Relaxed structures from a DFT study of Pt on Si's site at the 30° Shockley partial in Si (Fd-3m)

They can include metastable forms and reference structures, such as a clean host or a free molecule. Learned potentials proposed many of the starting structures, and made any amorphous part.

The defect in the dipole's cell (PtSi575, charge -2), relaxed in r2SCAN:
576
Lattice="20.5541 -18.8822 0.9265 19.5229 18.8822 -0.7957 0 0 15.3992" pbc="T T T"
Si 11.984 6.651 -0.264
Si 11.992 9.03 -0.307
Si 27.568 9.816 -0.276
Si 25.382 6.668 -0.183
Si 25.36 9.016 -0.19
Si 14.233 9.81 -0.196
Si 14.258 12.177 -0.175
Si 16.55 3.531 -0.081
Si 23.225 3.529 -0.071
Si 16.498 5.887 -0.147
Si 23.17 5.881 -0.126
Si 18.724 6.667 -0.122
Si 18.705 9.024 -0.137
Si 20.93 9.807 -0.136
Si 20.939 12.164 -0.108
Si 23.159 12.95 -0.136
Si 16.5 12.954 -0.114
Si 23.195 15.306 -0.07
Si 21.017 2.74 -0.043
Si 16.56 15.314 -0.044
Si 18.801 16.107 -0.02
Si 12.38 -0.413 0.142
Si 18.916 -0.399 0.087
Si 25.551 -0.395 0.106
Si 14.551 0.387 0.072
Si 21.12 0.385 0.068
Si 19.052 -2.753 0.186
Si 12.424 -2.782 0.266
Si 25.753 -2.743 0.276
Si 28.095 -6.656 0.422
Si 10.289 -6.04 0.43
Si 10.286 -3.731 0.434
Si 8.049 -6.734 0.549
Si 30.351 -3.507 0.498
Si 30.34 -5.873 0.556
Si 5.879 -2.773 0.667
Si 32.601 -2.737 0.845
Si 5.954 -0.392 0.845
Si 3.79 0.411 0.933
Si 39.545 -0.406 1.056
Si 37.349 0.392 1.099
Si 4.063 2.766 1.158
Si 6.331 3.533 1.243
Si 32.788 -0.385 1.251
Si 6.376 5.898 1.322
Si 33.095 3.588 1.408
Si 33.122 5.928 1.461
Si 8.625 6.651 1.526
Si 30.884 2.845 1.612
Si 28.698 6.688 1.58
Si 28.687 9.031 1.615
Si 10.884 9.823 1.605
Si 9.187 -0.626 1.715
Si 10.949 2.694 1.684
Si 26.55 3.512 1.75
Si 13.135 5.879 1.688
Si 26.5 5.871 1.722
Si 15.356 9.028 1.742
Si 24.253 9.8 1.743
Si 13.173 3.516 1.767
Si 19.84 5.88 1.812
Si 15.367 6.667 1.763
Si 22.058 6.664 1.799
Si 22.036 9.017 1.785
Si 17.589 9.81 1.785
Si 24.254 12.149 1.77
Si 17.606 12.169 1.812
Si 19.836 12.954 1.826
Si 28.766 -0.398 1.912
Si 17.677 2.742 1.867
Si 24.341 2.743 1.859
Si 19.894 3.525 1.871
Si 19.889 15.312 1.897
Si 22.114 16.11 1.878
Si 15.596 -0.404 2.046
Si 22.233 -0.402 2.01
Si 11.246 0.367 2.039
Si 17.8 0.388 2.01
Si 24.419 0.39 1.991
Si 17.954 -16.121 2.079
Si 20.181 -15.322 2.069
Si 20.235 -12.965 2.145
Si 20.179 -3.538 2.123
Si 15.727 -2.758 2.132
Si 22.395 -2.755 2.132
Si 15.81 -12.169 2.193
Si 22.465 -12.178 2.166
Si 15.817 -9.819 2.223
Si 22.486 -9.819 2.2
Si 18.033 -9.032 2.19
Si 18.015 -6.679 2.182
Si 24.711 -6.675 2.234
Si 13.57 -5.913 2.24
Si 20.232 -5.893 2.176
Si 13.528 -3.559 2.192
Si 26.904 -3.523 2.241
Si 30.842 0.585 2.233
Si 11.384 -9.079 2.336
Si 24.718 -9.037 2.251
Si 26.942 -5.886 2.319
Si 9.172 -2.886 2.325
Si 29.135 -2.709 2.327
Si 29.202 -9.849 2.415
Si 11.375 -6.739 2.364
Si 31.46 -6.687 2.499
Si 6.943 -5.958 2.492
Si 6.963 -3.62 2.541
Si 33.703 -5.911 2.672
Si 33.753 -3.544 2.744
Si 7.259 0.366 2.694
Si 36.017 -2.777 2.819
Si 2.719 -0.403 2.85
Si 0.528 0.399 2.898
Si 36.278 -0.418 3.02
Si 34.106 0.376 3.092
Si 7.477 2.707 3.151
Si 34.188 2.756 3.284
Si 32.02 6.704 3.407
Si 9.747 3.434 3.54
Si 29.783 3.699 3.508
Si 9.752 5.826 3.485
Si 29.78 6.009 3.523
Si 11.991 6.642 3.592
Si 11.996 9.02 3.554
Si 27.582 9.802 3.567
Si 14.316 2.734 3.733
Si 27.641 2.754 3.691
Si 16.493 5.882 3.704
Si 23.178 5.884 3.722
Si 18.719 6.665 3.729
Si 25.392 6.668 3.654
Si 18.705 9.023 3.712
Si 25.366 9.019 3.654
Si 14.233 9.811 3.658
Si 20.929 9.809 3.713
Si 14.255 12.18 3.682
Si 20.945 12.166 3.739
Si 16.497 12.953 3.743
Si 23.167 12.957 3.708
Si 27.693 0.384 3.839
Si 21.021 2.742 3.806
Si 16.541 3.524 3.772
Si 23.228 3.531 3.777
Si 16.553 15.313 3.818
Si 23.217 15.313 3.773
Si 18.792 16.107 3.837
Si 18.938 -0.398 3.937
Si 25.514 -0.397 3.937
Si 21.133 0.388 3.924
Si 21.273 -16.115 3.987
Si 16.873 -15.321 4.029
Si 23.515 -15.32 4.017
Si 19.056 -2.752 4.038
Si 12.226 -0.432 4.049
Si 14.439 0.383 3.954
Si 16.911 -12.964 4.1
Si 23.574 -12.96 4.095
Si 19.131 -12.175 4.079
Si 19.144 -9.818 4.112
Si 21.368 -9.033 4.121
Si 21.352 -6.676 4.111
Si 16.902 -5.896 4.108
Si 23.578 -5.895 4.144
Si 16.85 -3.543 4.058
Si 23.527 -3.538 4.082
Si 12.418 -2.778 4.124
Si 25.748 -2.744 4.13
Si 25.817 -12.183 4.165
Si 12.505 -9.846 4.234
Si 25.844 -9.815 4.191
Si 14.71 -9.037 4.158
Si 14.693 -6.687 4.154
Si 28.085 -9.034 4.312
Si 28.093 -6.654 4.27
Si 10.246 -5.921 4.286
Si 10.227 -3.559 4.297
Si 30.339 -3.449 4.316
Si 8.046 -6.733 4.397
Si 30.335 -5.839 4.371
Si 5.921 -2.792 4.509
Si 6.136 -0.429 4.632
Si 32.63 -2.738 4.662
Si 3.929 0.394 4.736
Si 30.919 0.6 4.693
Si 39.498 -0.406 4.942
Si 32.981 -0.402 4.998
Si 37.306 0.394 4.998
Si 4.083 2.758 4.998
Si 6.346 3.523 5.077
Si 33.127 3.604 5.233
Si 6.385 5.893 5.164
Si 30.924 2.857 5.342
Si 33.134 5.942 5.309
Si 8.631 6.652 5.371
Si 10.875 9.85 5.445
Si 10.921 2.68 5.55
Si 13.127 5.863 5.545
Si 28.692 6.722 5.484
Si 28.685 9.056 5.49
Si 13.159 3.497 5.624
Si 26.54 3.545 5.616
Si 26.494 5.899 5.579
Si 15.361 6.658 5.614
Si 22.058 6.667 5.645
Si 15.356 9.021 5.591
Si 22.035 9.019 5.633
Si 17.59 9.804 5.635
Si 24.249 9.806 5.584
Si 24.248 12.152 5.62
Si 28.976 -0.353 5.698
Si 17.681 2.744 5.715
Si 24.341 2.747 5.71
Si 19.895 3.528 5.719
Si 19.842 5.882 5.66
Si 17.613 12.164 5.661
Si 19.842 12.953 5.674
Si 19.899 15.311 5.74
Si 22.127 16.11 5.719
Si 17.819 0.391 5.841
Si 17.952 -16.118 5.94
Si 20.179 -15.318 5.926
Si 15.626 -0.403 5.856
Si 22.244 -0.398 5.87
Si 24.44 0.392 5.856
Si 20.234 -12.96 5.998
Si 15.821 -12.16 6.04
Si 22.464 -12.17 6.02
Si 18.038 -9.027 6.043
Si 18.017 -6.674 6.036
Si 20.234 -5.889 6.03
Si 13.536 -3.56 6.043
Si 20.18 -3.534 5.977
Si 15.734 -2.757 5.976
Si 22.396 -2.751 5.989
Si 11.09 0.347 5.99
Si 15.822 -9.811 6.074
Si 22.489 -9.81 6.051
Si 24.723 -9.026 6.104
Si 24.72 -6.662 6.085
Si 13.577 -5.912 6.084
Si 26.922 -3.499 6.093
Si 11.387 -9.073 6.164
Si 11.38 -6.736 6.167
Si 26.955 -5.868 6.168
Si 29.161 -2.682 6.171
Si 29.202 -9.846 6.265
Si 31.442 -6.646 6.343
Si 6.938 -5.963 6.347
Si 9.146 -2.876 6.303
Si 6.946 -3.625 6.42
Si 33.693 -5.898 6.525
Si 33.732 -3.531 6.606
Si 2.785 -0.402 6.646
Si 7.093 0.395 6.649
Si 35.997 -2.767 6.674
Si 0.595 0.4 6.706
Si 36.171 -0.401 6.908
Si 9.142 -0.623 6.961
Si 33.968 0.416 6.999
Si 7.447 2.726 7.022
Si 34.159 2.78 7.144
Si 29.846 3.557 7.342
Si 9.745 5.834 7.339
Si 32.027 6.713 7.257
Si 9.731 3.445 7.397
Si 29.824 5.911 7.362
Si 11.984 6.652 7.436
Si 11.991 9.033 7.395
Si 27.568 9.82 7.425
Si 27.655 2.775 7.533
Si 25.373 6.694 7.498
Si 25.355 9.035 7.498
Si 14.233 9.811 7.502
Si 14.258 12.177 7.525
Si 27.854 0.429 7.64
Si 14.331 2.733 7.582
Si 16.549 3.531 7.621
Si 23.223 3.531 7.628
Si 16.499 5.888 7.554
Si 23.17 5.885 7.571
Si 18.724 6.668 7.579
Si 18.706 9.025 7.564
Si 20.93 9.808 7.564
Si 20.939 12.165 7.593
Si 23.16 12.95 7.564
Si 16.502 12.954 7.584
Si 23.196 15.306 7.631
Si 21.017 2.741 7.655
Si 16.563 15.314 7.657
Si 18.805 16.108 7.678
Si 21.289 -16.113 7.831
Si 12.377 -0.414 7.844
Si 18.921 -0.397 7.793
Si 25.641 -0.379 7.753
Si 14.547 0.386 7.776
Si 21.127 0.387 7.78
Si 16.86 -15.32 7.884
Si 23.529 -15.32 7.858
Si 23.582 -12.959 7.939
Si 19.13 -12.172 7.932
Si 16.849 -3.537 7.912
Si 23.546 -3.522 7.933
Si 19.058 -2.75 7.893
Si 16.908 -12.961 7.953
Si 25.824 -12.185 8.01
Si 19.149 -9.814 7.964
Si 25.848 -9.814 8.04
Si 14.708 -9.035 8.01
Si 21.373 -9.026 7.973
Si 14.686 -6.685 8.007
Si 21.364 -6.667 7.961
Si 16.897 -5.891 7.961
Si 23.59 -5.881 7.996
Si 12.424 -2.781 7.967
Si 25.772 -2.729 7.986
Si 12.494 -9.823 8.085
Si 28.093 -6.643 8.127
Si 10.29 -6.038 8.13
Si 10.286 -3.73 8.134
Si 28.086 -9.026 8.162
Si 8.05 -6.731 8.249
Si 30.326 -5.812 8.232
Si 30.32 -3.414 8.2
Si 5.88 -2.775 8.367
Si 32.607 -2.717 8.531
Si 5.952 -0.392 8.545
Si 3.788 0.411 8.635
Si 39.566 -0.406 8.749
Si 37.38 0.396 8.794
Si 32.854 -0.373 8.926
Si 4.064 2.767 8.859
Si 6.331 3.535 8.943
Si 6.377 5.901 9.023
Si 33.115 3.608 9.11
Si 33.135 5.945 9.163
Si 8.626 6.658 9.225
Si 30.904 2.888 9.303
Si 28.703 6.71 9.297
Si 28.69 9.048 9.322
Si 10.877 9.854 9.291
Si 9.185 -0.627 9.417
Si 10.948 2.694 9.384
Si 26.528 3.598 9.436
Si 13.134 5.88 9.387
Si 26.49 5.933 9.405
Si 15.356 9.031 9.442
Si 24.254 9.799 9.444
Si 24.351 2.751 9.548
Si 13.172 3.517 9.467
Si 19.842 5.881 9.512
Si 15.366 6.669 9.463
Si 22.059 6.665 9.499
Si 22.037 9.017 9.485
Si 17.589 9.811 9.485
Si 24.254 12.148 9.471
Si 17.605 12.171 9.514
Si 19.836 12.956 9.527
Si 17.68 2.743 9.567
Si 19.897 3.526 9.571
Si 19.888 15.313 9.598
Si 22.114 16.109 9.579
Si 15.598 -0.402 9.747
Si 22.3 -0.388 9.695
Si 28.829 -0.307 9.667
Si 11.243 0.366 9.74
Si 17.802 0.39 9.711
Si 24.515 0.398 9.683
Si 17.963 -16.117 9.782
Si 20.187 -15.317 9.77
Si 20.24 -12.959 9.846
Si 20.2 -3.526 9.827
Si 15.728 -2.756 9.833
Si 22.421 -2.74 9.845
Si 15.822 -12.157 9.894
Si 22.47 -12.171 9.867
Si 15.826 -9.808 9.924
Si 22.493 -9.809 9.901
Si 18.042 -9.022 9.891
Si 18.025 -6.669 9.883
Si 24.725 -6.657 9.939
Si 13.572 -5.909 9.941
Si 20.243 -5.882 9.879
Si 13.53 -3.555 9.893
Si 30.934 0.629 9.858
Si 11.388 -9.069 10.04
Si 24.725 -9.023 9.954
Si 26.955 -5.858 10.027
Si 26.928 -3.488 9.959
Si 9.171 -2.887 10.026
Si 29.202 -9.839 10.117
Si 11.377 -6.731 10.066
Si 29.143 -2.64 10.07
Si 31.446 -6.642 10.192
Si 6.944 -5.96 10.195
Si 6.963 -3.621 10.243
Si 33.701 -5.901 10.365
Si 33.748 -3.539 10.442
Si 7.256 0.366 10.395
Si 36.016 -2.771 10.512
Si 2.717 -0.404 10.553
Si 0.526 0.4 10.603
Si 36.312 -0.417 10.707
Si 34.151 0.374 10.781
Si 7.476 2.708 10.851
Si 34.188 2.751 10.987
Si 32.027 6.712 11.11
Si 9.746 3.436 11.239
Si 29.794 3.696 11.218
Si 9.752 5.829 11.183
Si 29.796 6.004 11.23
Si 11.991 9.034 11.243
Si 27.616 2.847 11.344
Si 11.987 6.652 11.284
Si 27.583 9.802 11.276
Si 14.317 2.735 11.432
Si 16.493 5.883 11.404
Si 23.181 5.882 11.42
Si 18.72 6.665 11.429
Si 25.393 6.671 11.365
Si 18.705 9.023 11.412
Si 25.367 9.02 11.359
Si 14.23 9.818 11.355
Si 20.93 9.808 11.413
Si 14.249 12.187 11.381
Si 20.944 12.166 11.44
Si 16.493 12.957 11.442
Si 23.167 12.952 11.412
Si 21.028 2.742 11.504
Si 16.543 3.525 11.471
Si 23.237 3.528 11.476
Si 16.546 15.317 11.516
Si 23.216 15.31 11.475
Si 18.786 16.108 11.536
Si 18.959 -0.395 11.625
Si 21.163 0.389 11.607
Si 27.796 0.549 11.609
Si 21.273 -16.113 11.688
Si 16.871 -15.32 11.729
Si 23.516 -15.317 11.718
Si 19.063 -2.749 11.736
Si 12.226 -0.431 11.749
Si 25.631 -0.336 11.653
Si 14.438 0.384 11.653
Si 16.915 -12.963 11.801
Si 23.577 -12.957 11.795
Si 19.134 -12.17 11.78
Si 19.151 -9.811 11.813
Si 21.376 -9.021 11.822
Si 21.37 -6.661 11.812
Si 16.906 -5.893 11.808
Si 23.598 -5.868 11.849
Si 16.855 -3.54 11.757
Si 23.58 -3.505 11.793
Si 12.417 -2.778 11.824
Si 25.819 -12.177 11.865
Si 12.511 -9.84 11.935
Si 25.85 -9.807 11.892
Si 14.714 -9.032 11.859
Si 14.696 -6.683 11.854
Si 25.81 -2.692 11.866
Si 28.088 -9.016 12.014
Si 28.106 -6.631 11.98
Si 10.246 -5.921 11.988
Si 10.227 -3.559 11.998
Si 8.047 -6.733 12.101
Si 30.338 -5.792 12.076
Si 30.33 -3.389 12.085
Si 5.92 -2.793 12.21
Si 6.132 -0.43 12.334
Si 30.894 0.458 12.261
Si 32.639 -2.733 12.36
Si 3.925 0.393 12.439
Si 39.488 -0.405 12.648
Si 33.001 -0.404 12.656
Si 37.293 0.393 12.707
Si 4.082 2.758 12.698
Si 6.345 3.523 12.776
Si 33.08 3.566 12.926
Si 6.385 5.893 12.863
Si 30.897 2.72 13.019
Si 33.122 5.911 13.007
Si 8.631 6.653 13.069
Si 10.877 9.85 13.14
Si 10.921 2.681 13.248
Si 13.126 5.869 13.239
Si 28.696 6.702 13.191
Si 28.688 9.041 13.195
Si 13.158 3.501 13.32
Si 26.546 3.537 13.328
Si 26.496 5.886 13.291
Si 15.36 6.661 13.312
Si 22.061 6.663 13.345
Si 15.354 9.025 13.289
Si 22.036 9.016 13.333
Si 17.588 9.806 13.334
Si 24.252 9.796 13.294
Si 24.249 12.145 13.324
Pt 29.007 -0.312 13.403
Si 17.684 2.744 13.412
Si 24.345 2.745 13.412
Si 19.9 3.526 13.417
Si 19.844 5.881 13.359
Si 17.609 12.166 13.359
Si 19.84 12.953 13.373
Si 19.895 15.312 13.439
Si 22.123 16.109 13.419
Si 17.828 0.391 13.529
Si 24.453 0.391 13.549
Si 17.947 -16.118 13.64
Si 20.176 -15.318 13.626
Si 15.632 -0.403 13.55
Si 22.257 -0.395 13.56
Si 20.235 -12.959 13.698
Si 15.809 -12.174 13.739
Si 22.465 -12.166 13.719
Si 18.033 -9.032 13.742
Si 18.016 -6.677 13.735
Si 20.234 -5.89 13.728
Si 13.536 -3.56 13.742
Si 20.185 -3.534 13.673
Si 15.733 -2.757 13.673
Si 22.402 -2.749 13.685
Si 11.09 0.348 13.688
Si 15.818 -9.822 13.773
Si 22.495 -9.804 13.75
Si 24.729 -9.013 13.803
Si 24.742 -6.645 13.787
Si 13.576 -5.914 13.783
Si 27.022 -3.436 13.826
Si 11.386 -9.077 13.865
Si 11.38 -6.74 13.867
Si 26.974 -5.821 13.874
Si 29.203 -9.845 13.962
Si 31.441 -6.651 14.036
Si 6.937 -5.963 14.049
Si 9.145 -2.876 14.003
Si 29.272 -2.551 13.994
Si 6.945 -3.625 14.121
Si 33.689 -5.896 14.229
Si 33.729 -3.528 14.305
Si 7.094 0.395 14.348
Si 35.989 -2.767 14.376
Si 2.777 -0.403 14.35
Si 0.583 0.399 14.412
Si 36.13 -0.4 14.615
Si 9.143 -0.623 14.659
Si 33.913 0.407 14.7
Si 7.448 2.726 14.72
Si 34.138 2.768 14.836
Si 29.821 3.46 15.021
Si 9.745 5.833 15.037
Si 32.01 6.684 14.952
Si 9.732 3.444 15.095
Si 29.817 5.838 15.058
Si 27.636 2.65 15.226
Si 27.75 0.274 15.268
Si 14.33 2.735 15.279
Si 21.285 -16.115 15.53
Si 16.843 -15.328 15.582
Si 23.525 -15.322 15.557
Si 23.58 -12.962 15.638
Si 19.123 -12.179 15.63
Si 16.843 -3.542 15.608
Si 23.536 -3.539 15.629
Si 16.9 -12.97 15.651
Si 25.822 -12.189 15.708
Si 19.143 -9.822 15.662
Si 25.847 -9.82 15.737
Si 14.699 -9.048 15.708
Si 21.367 -9.034 15.671
Si 14.681 -6.695 15.706
Si 21.356 -6.678 15.659
Si 16.892 -5.898 15.658
Si 23.58 -5.894 15.691
Si 12.486 -9.846 15.783
Si 28.083 -9.034 15.86
